Relaxed structures from a DFT study of the gas-phase reaction Al(CH3)3 + Si(OH)(OSiH3)3 → Al(CH3)2(OH) + Si(CH3)(OSiH3)3; second reactant: a molecular model of a lone silanol, surface modeled: silica

They can include metastable forms and fragments. Learned potentials proposed many of the starting structures.

The products' complex (1 Al, 3 C, 19 H, 4 O and 4 Si atoms, singlet), relaxed in ωB97X-D3(BJ):
31
pbc="F F F"
Al -2.023 -0.452 0.413
C -1.979 -0.778 2.34
H -1.464 -1.723 2.586
H -1.455 0.027 2.885
H -2.991 -0.858 2.773
C -2.709 -1.751 -0.871
H -2.426 -2.787 -0.621
H -3.812 -1.723 -0.904
H -2.356 -1.546 -1.896
C 0.797 -2.392 -0.192
H 1.743 -2.951 -0.247
H 0.323 -2.62 0.775
H 0.137 -2.747 -0.998
O -2.426 1.271 -0.012
H -2.946 1.864 0.534
Si 1.126 -0.591 -0.36
O 2.161 -0.081 0.777
Si 2.399 1.178 1.808
H 1.091 1.692 2.287
H 3.177 0.663 2.961
H 3.159 2.262 1.141
O -0.337 0.199 -0.131
Si -0.58 1.921 -0.386
H -1.028 2.315 -1.74
H -0.801 2.87 0.737
H 0.919 2.136 -0.533
O 1.667 -0.244 -1.845
Si 2.473 0.957 -2.633
H 3.368 1.682 -1.699
H 1.508 1.895 -3.252
H 3.285 0.313 -3.696
